Relaxed surfaces of Ta4Cu3O12 (C2/m)

Miller indices refer to the conventional cell with roughly a = 9.5 Å, b = 8.5 Å, c = 6.8 Å, beta = 91.3°. A slab's termination, or an adsorbate's site, needn't be the most stable one. Unless it was free, the lattice is the bulk crystal's, which may come from another functional.

A (001) slab (12 Cu, 48 O and 16 Ta atoms), relaxed in r2SCAN:
76
Lattice="8.3832 0 0 0 9.4577 0 0 0 28.7708" pbc="T T F"
O 0.37 2.77 7.701
O 4.097 7.841 7.804
Cu 2.805 9.112 8.233
Cu 5.458 9.087 8.189
Cu 1.524 4.048 8.317
O 6.916 0.521 8.978
O 2.67 5.311 9.05
O 1.434 0.507 9.137
O 5.472 5.344 9.096
Ta 8.323 1.852 9.263
Ta 4.09 6.662 9.366
O 7.011 3.12 10.003
O 1.358 3.211 10.051
O 5.502 7.847 10.159
O 2.769 7.823 10.298
O 4.155 3.143 10.563
O 8.338 7.848 10.622
Ta 5.782 4.323 10.714
Ta 6.751 9.029 10.904
Ta 2.577 4.386 11.039
Ta 1.583 9.088 11.025
O 8.338 0.887 11.132
O 4.089 5.625 11.195
O 5.564 0.88 11.602
O 6.933 5.575 11.589
O 2.78 0.894 11.716
O 1.315 5.59 11.726
Ta 4.247 1.965 12.429
Ta 8.255 6.648 12.433
O 5.55 3.495 12.631
O 2.75 3.445 12.728
O 6.882 8.191 12.697
O 1.268 8.196 12.778
O 4.263 1.235 14.108
O 8.212 5.93 14.12
Cu 5.648 4.213 14.302
Cu 2.585 4.139 14.409
Cu 8.309 4.148 14.387
Cu 4.117 8.913 14.385
Cu 6.777 8.922 14.363
Cu 1.456 8.848 14.471
O 0.074 2.369 14.664
O 4.024 7.131 14.652
O 6.945 0.158 16.044
O 5.463 4.866 15.994
O 1.361 0.108 16.141
O 2.693 4.87 16.075
Ta 0.059 1.638 16.343
Ta 4.067 6.413 16.339
O 5.509 7.471 17.046
O 6.975 2.709 17.056
O 1.376 2.723 17.17
O 2.745 7.486 17.183
O 4.15 2.717 17.64
O 8.283 7.436 17.577
Ta 5.777 3.973 17.747
Ta 6.772 8.675 17.734
Ta 2.562 4.031 17.868
O 4.149 5.213 18.15
Ta 1.594 8.738 18.058
O 8.349 0.46 18.209
O 6.964 5.238 18.475
O 1.313 5.214 18.613
O 5.553 0.393 18.721
O 2.823 0.483 18.769
Ta 8.284 6.399 19.406
Ta 4.134 1.752 19.509
O 5.629 3.097 19.635
O 1.283 7.717 19.676
O 6.865 7.75 19.722
O 2.728 3.082 19.795
Cu 7.001 3.949 20.538
Cu 5.719 9.013 20.456
Cu 1.27 3.973 20.584
O 8.293 5.219 20.968
O 4.565 0.833 21.071

A (001) slab (12 Cu, 48 O and 16 Ta atoms), relaxed in r2SCAN:
76
Lattice="8.3832 0 0 0 9.4577 0 0 0 28.7708" pbc="T T F"
O 0.354 2.761 7.683
O 4.08 7.852 7.807
Cu 2.771 9.096 8.221
Cu 1.512 4.064 8.287
Cu 5.473 9.029 8.259
O 6.926 0.532 8.983
O 2.665 5.326 9.033
O 1.437 0.513 9.147
O 5.474 5.35 9.088
Ta 8.335 1.873 9.254
Ta 4.075 6.643 9.376
O 7.009 3.127 9.996
O 1.349 3.201 10.075
O 5.53 7.888 10.077
O 2.792 7.842 10.317
O 4.152 3.15 10.557
O 8.35 7.853 10.625
Ta 5.784 4.329 10.709
Ta 6.77 9.05 10.92
Ta 2.567 4.368 11.025
Ta 1.588 9.093 11.036
O 8.332 0.886 11.144
O 4.09 5.634 11.182
O 5.552 0.877 11.604
O 6.936 5.583 11.576
O 2.774 0.909 11.731
O 1.322 5.595 11.714
Ta 4.247 1.975 12.439
Ta 8.265 6.644 12.426
O 5.556 3.499 12.622
O 2.757 3.46 12.729
O 6.872 8.181 12.69
O 1.266 8.197 12.785
O 4.268 1.247 14.116
O 8.216 5.92 14.109
Cu 5.658 4.218 14.293
Cu 8.312 4.137 14.377
Cu 2.578 4.157 14.409
Cu 4.121 8.924 14.395
Cu 6.769 8.904 14.363
Cu 1.466 8.844 14.479
O 0.078 2.356 14.656
O 4.027 7.141 14.663
O 6.951 0.142 16.044
O 5.459 4.864 15.987
O 2.682 4.88 16.082
O 1.366 0.105 16.151
Ta 0.056 1.629 16.333
Ta 4.076 6.417 16.347
O 6.966 2.694 17.04
O 5.516 7.466 17.059
O 1.361 2.727 17.169
O 2.745 7.478 17.196
O 4.142 2.718 17.627
O 8.284 7.427 17.59
Ta 5.782 3.968 17.736
Ta 6.76 8.694 17.748
Ta 2.581 4.01 17.852
O 4.161 5.208 18.148
Ta 1.594 8.732 18.063
O 8.346 0.454 18.215
O 6.987 5.219 18.453
O 5.542 0.403 18.696
O 1.342 5.173 18.699
O 2.82 0.476 18.776
Ta 8.268 6.418 19.397
Ta 4.146 1.73 19.518
O 5.631 3.09 19.624
O 1.284 7.711 19.684
O 6.859 7.734 19.74
O 2.738 3.072 19.79
Cu 1.286 4.035 20.513
Cu 5.706 8.997 20.487
Cu 6.965 3.963 20.551
O 8.273 5.208 20.965
O 4.547 0.843 21.089

A (001) slab (12 Cu, 48 O and 16 Ta atoms), relaxed in r2SCAN with the first 30 atoms held:
76
Lattice="8.3832 0 0 0 9.4577 0 0 0 27.359" pbc="T T F"
O 2.787 3.453 11.069
O 5.596 3.453 11.069
O 1.405 8.182 11.069
O 6.978 8.182 11.069
O 4.192 1.222 12.481
O 0 5.951 12.481
Cu 0 4.167 12.727
Cu 2.586 4.167 12.727
Cu 5.797 4.167 12.727
Cu 1.606 8.896 12.727
Cu 4.192 8.896 12.727
Cu 6.778 8.896 12.727
O 0 2.382 12.974
O 4.192 7.111 12.974
O 1.405 0.151 14.385
O 6.978 0.151 14.385
O 2.787 4.88 14.385
O 5.596 4.88 14.385
Ta 0 1.656 14.67
Ta 4.192 6.385 14.67
O 1.383 2.751 15.424
O 7 2.751 15.424
O 2.808 7.48 15.424
O 5.575 7.48 15.424
O 4.192 2.738 15.913
O 0 7.466 15.913
Ta 2.592 3.979 16.195
Ta 5.792 3.979 16.195
Ta 1.6 8.708 16.195
Ta 6.783 8.708 16.195
O 1.374 0.609 7.617
O 7.009 0.609 7.617
O 2.818 5.338 7.617
O 5.565 5.338 7.617
Ta 0 1.798 8.194
Ta 4.192 6.527 8.194
O 1.32 3.214 8.361
O 7.063 3.214 8.361
O 2.871 7.942 8.361
O 5.512 7.942 8.361
O 4.192 3.214 8.974
O 0 7.943 8.974
Ta 2.504 4.306 9.221
Ta 5.879 4.306 9.221
Ta 1.687 9.035 9.221
Ta 6.696 9.035 9.221
O 0 0.98 9.83
O 4.192 5.709 9.83
O 2.819 0.866 10.038
O 5.564 0.866 10.038
O 1.373 5.594 10.038
O 7.01 5.594 10.038
Ta 4.192 1.965 10.8
Ta 0 6.694 10.8
O 0 0.467 16.522
O 4.192 5.196 16.523
O 2.827 0.491 16.947
O 5.556 0.491 16.947
O 1.365 5.22 16.947
O 7.018 5.22 16.947
Ta 4.192 1.671 17.706
Ta 0 6.4 17.705
O 2.762 3.021 18.033
O 5.621 3.021 18.033
O 1.429 7.75 18.032
O 6.954 7.75 18.032
Cu 1.336 3.887 18.928
Cu 7.047 3.887 18.928
Cu 2.856 8.614 18.926
Cu 5.528 8.614 18.926
O 4.192 0.592 19.374
O 0 5.321 19.374
Cu 0 4.36 20.94
Cu 4.192 9.077 20.935
O 0 3.414 22.337
O 4.192 8.109 22.317

A (11-1) slab (18 Cu, 72 O and 24 Ta atoms), relaxed in r2SCAN with the first 44 atoms held:
114
Lattice="10.8866 0 0 -4.1056 10.6651 0 0 0 29.108" pbc="T T F"
O 6.318 3.673 11.749
O -1.178 9.006 11.749
Cu 1.012 2.485 12.186
Cu 4.403 7.818 12.186
O 6.593 1.297 12.623
O -0.903 6.629 12.623
O 4.19 2.023 13.03
O 7.58 7.355 13.03
Ta 7.688 2.959 13.09
Ta 0.192 8.292 13.09
O 0.794 1.042 13.241
O 4.184 6.374 13.241
Cu 3.003 3.252 13.647
Cu 6.394 8.584 13.647
O 8.169 4.692 13.663
O 0.673 10.025 13.663
O 9.067 1.943 13.882
O 1.571 7.276 13.882
Ta 5.401 1.023 14.391
Ta -2.095 6.355 14.391
O 2.126 4.6 14.491
O 5.517 9.932 14.491
O 6.353 2.856 14.617
O -1.143 8.188 14.617
Ta -0.312 1.1 14.717
Ta 3.079 6.433 14.717
O 6.909 0.18 15.226
O -0.587 5.512 15.226
O 0.311 2.763 15.445
O 3.701 8.096 15.445
Cu 5.476 4.204 15.461
Cu -2.02 9.536 15.461
O 4.295 1.081 15.867
O 7.686 6.414 15.867
Ta 0.792 4.496 16.018
Ta 4.183 9.828 16.018
O 0.899 0.1 16.078
O 4.29 5.433 16.078
O 9.383 0.826 16.485
O 1.887 6.159 16.485
Cu 7.468 4.97 16.922
Cu -0.028 10.303 16.922
O 2.162 3.782 17.359
O 5.552 9.114 17.359
O 3.73 4.437 7.837
O 7.069 9.796 7.83
O 1.57 2.164 8.296
O 4.975 7.504 8.361
O 4.581 10.401 8.413
O 1.224 5.053 8.498
Cu 2.907 9.721 8.495
O 1.288 8.992 8.604
O 8.618 3.119 8.717
Ta 1.202 0.372 8.798
Cu 7.864 1.317 8.844
Ta 4.615 5.667 8.825
O -1.295 10.26 9.149
O 6.249 4.928 9.16
Cu 0.201 6.303 9.171
Ta 2.23 3.721 9.252
Ta 5.699 9.029 9.306
O 6.51 2.176 9.772
O -0.94 7.572 9.751
Ta 0.146 9.258 10.014
Ta 7.647 3.891 10.064
O 0 0.237 10.217
O 3.821 2.879 10.248
O 3.429 5.564 10.247
O 7.214 8.189 10.23
O 8.39 5.582 10.626
O 4.84 0.236 10.772
O 1.24 3.586 10.807
Cu 2.343 6.899 10.841
O 4.646 8.953 10.806
Cu 9.94 1.634 10.916
Ta 5.168 2.038 11.24
Ta -2.279 7.361 11.262
O 8.789 2.943 11.435
O 1.259 8.247 11.383
O -0.275 4.541 17.725
O 3.081 9.844 17.673
Ta 3.263 5.427 17.846
Ta 10.808 0.085 17.868
Cu 6.036 0.489 18.192
O 0.25 1.887 18.336
O 7.225 3.835 18.302
Cu -1.359 5.889 18.267
O -0.256 9.202 18.301
O 3.48 7.206 18.482
O 5.089 1.886 18.891
O 4.656 4.599 18.878
O -2.445 7.224 18.861
O -2.837 9.908 18.86
Ta 4.224 8.897 19.044
Ta 0.837 3.53 19.094
O 5.36 10.612 19.336
O 1.924 5.216 19.357
Ta 6.171 3.759 19.802
Cu 0.783 6.485 19.937
O 5.621 7.86 19.947
Ta -1.246 9.066 19.856
O 2.279 2.528 19.959
Cu 8.112 0.806 20.264
Ta 3.887 1.751 20.31
Ta 7.256 7.121 20.282
O 3.252 9.669 20.391
O -0.304 3.796 20.504
Cu 8.963 3.067 20.613
O -0.241 7.734 20.61
O 7.29 2.387 20.695
O 6.896 5.284 20.746
O -0.587 10.624 20.812
O 4.801 2.992 21.278
O -2.746 8.351 21.271

A (111) slab (18 Cu, 72 O and 24 Ta atoms), relaxed in r2SCAN:
114
Lattice="10.8866 0 0 4.7567 11.0522 0 0 0 27.8754" pbc="T T F"
O 3.44 4.707 7.952
O 8.77 5.043 8.004
O 11.261 10.233 7.952
O 5.705 10.57 8.004
O 3.395 1.931 8.55
Cu 7.227 4.358 8.643
O 11.547 4.625 8.618
O 11.217 7.457 8.55
Cu 15.049 9.884 8.644
O 8.482 10.151 8.618
O 8.629 1.375 8.845
Ta 2.218 3.542 8.814
O 5.564 6.901 8.845
Ta 10.04 9.068 8.814
Ta 2.215 0.183 9.189
Ta 10.037 5.71 9.188
O 5.596 3.844 9.339
O 13.417 9.37 9.34
Ta 7.559 0.017 9.439
O 1.087 1.924 9.409
Ta 4.494 5.543 9.439
O 8.909 7.45 9.408
Cu 9.002 2.971 9.685
Cu 5.938 8.497 9.685
O 5.975 1.091 9.772
O 2.91 6.617 9.773
Ta 4.636 2.256 10.255
Ta 12.457 7.782 10.256
O 3.122 3.86 10.381
O 10.944 9.386 10.381
O 9.451 4.536 10.538
O 6.386 10.062 10.538
Cu 10.878 1.912 10.843
Cu 7.813 7.438 10.843
O 3.326 0.968 10.914
O 11.147 6.494 10.914
O 8.067 0.157 11.296
O 5.002 5.683 11.296
O 5.158 2.701 11.984
O 12.979 8.227 11.984
O 9.95 1.847 12.392
O 6.885 7.373 12.392
Cu 2.41 0.788 12.481
Cu 10.231 6.314 12.481
Ta 8.595 0.491 13.075
O 6.918 4.525 13.126
Ta 5.53 6.017 13.075
O 14.74 10.051 13.126
O 12.032 3.829 13.297
O 8.967 9.354 13.298
O 7.234 1.717 13.548
O 4.169 7.243 13.547
Ta 5.734 2.873 13.827
Ta 13.556 8.399 13.827
O 1.231 0.915 13.875
Cu 12.224 5.495 13.938
O 9.053 6.441 13.875
Cu 9.159 11.022 13.938
Ta 10.893 2.592 14.048
O 4.509 4.55 14
Ta 7.828 8.118 14.048
O 12.331 10.075 14
O 9.393 3.748 14.328
O 6.328 9.274 14.328
O 4.595 1.637 14.578
O 12.417 7.162 14.578
O 9.709 0.94 14.749
O 6.644 6.466 14.749
Ta 8.032 4.974 14.801
Ta 4.967 10.5 14.801
Cu 3.331 4.677 15.394
Cu 11.152 10.203 15.394
O 6.677 3.618 15.483
O 14.499 9.144 15.483
O 11.469 2.764 15.891
O 8.404 8.29 15.891
O 8.56 5.308 16.579
O 5.495 10.834 16.579
Cu 5.749 3.553 17.032
O 2.415 4.496 16.962
Cu 13.571 9.079 17.032
O 10.236 10.023 16.962
O 7.176 0.929 17.337
O 4.111 6.455 17.337
O 2.618 1.605 17.494
O 10.44 7.131 17.494
Ta 11.991 3.209 17.62
Ta 8.926 8.735 17.62
O 10.653 4.374 18.103
O 7.588 9.9 18.103
Cu 7.625 2.494 18.191
Cu 4.56 8.02 18.19
Ta 9.068 5.448 18.436
Ta 6.003 10.974 18.436
O 11.031 1.621 18.536
O 4.653 3.54 18.467
O 7.966 7.147 18.536
O 12.475 9.067 18.467
Ta 3.526 5.281 18.687
Ta 11.347 10.807 18.687
O 7.998 4.09 19.03
O 4.933 9.616 19.03
Ta 3.523 1.923 19.062
Ta 11.344 7.449 19.062
Cu 9.4 1.107 19.232
Cu 6.335 6.633 19.232
O 5.08 0.84 19.257
O 2.345 3.534 19.325
O 12.902 6.366 19.257
O 10.167 9.06 19.326
O 7.857 0.421 19.872
O 2.301 0.758 19.923
O 4.792 5.947 19.872
O 10.122 6.284 19.923

A (110) slab (12 Cu, 48 O and 16 Ta atoms), relaxed in r2SCAN:
76
Lattice="6.9455 0 0 0.5103 12.628 0 0 0 26.4021" pbc="T T F"
O 0.235 5.494 7.547
O 0.49 11.808 7.547
O 1.708 1.393 7.59
O 1.963 7.707 7.59
O 6.177 2.775 7.809
O 6.432 9.089 7.81
Cu 3.335 0.912 8.138
Cu 3.59 7.225 8.138
Ta 6.949 1.024 8.162
Ta 7.205 7.337 8.162
O 4.967 0.23 8.378
O 5.222 6.544 8.378
Ta 5.74 4.531 8.485
Ta 5.995 10.845 8.485
O 3.9 4.195 8.644
O 4.156 10.509 8.643
Cu 3.455 2.816 9.722
Cu 3.711 9.13 9.722
O 0.373 0.943 9.969
O 0.629 7.257 9.969
O 6.311 4.458 10.245
O 6.566 10.772 10.245
O 2.96 1.53 10.901
O 3.215 7.844 10.901
Ta 1.38 0.963 11.629
O 1.833 5.239 11.58
Ta 1.635 7.277 11.629
O 2.088 11.553 11.58
O 0.713 2.729 12.031
O 0.968 9.043 12.031
Ta 6.968 4.46 12.071
Cu 3.472 4.575 12.06
Ta 7.223 10.774 12.07
Cu 3.727 10.889 12.06
O 6.417 0.168 12.363
O 6.672 6.482 12.363
O 5.091 4.057 12.733
O 5.346 10.371 12.733
O 1.599 0.76 13.669
O 1.854 7.074 13.669
O 0.273 4.648 14.039
O 0.529 10.962 14.039
Cu 3.218 0.241 14.342
Ta 6.668 0.356 14.332
Cu 3.473 6.556 14.342
Ta 6.923 6.67 14.332
O 5.977 2.087 14.371
O 6.232 8.401 14.371
Ta 5.31 3.853 14.773
O 5.113 5.891 14.823
Ta 5.566 10.167 14.773
O 5.368 12.205 14.822
O 3.731 3.287 15.502
O 3.986 9.601 15.501
O 0.379 0.358 16.157
O 0.635 6.672 16.157
O 6.317 3.874 16.433
O 6.572 10.188 16.433
Cu 3.235 2 16.68
Cu 3.49 8.314 16.68
O 2.79 0.621 17.759
O 3.045 6.935 17.758
Ta 0.951 0.286 17.917
Ta 1.206 6.6 17.917
O 1.723 4.586 18.024
O 1.979 10.9 18.024
Ta 6.686 3.793 18.24
Ta 6.942 10.107 18.24
Cu 3.355 3.905 18.264
Cu 3.61 10.219 18.264
O 0.513 2.042 18.593
O 0.768 8.356 18.593
O 4.983 3.424 18.813
O 5.238 9.737 18.812
O 6.71 5.637 18.855
O 6.966 11.951 18.855
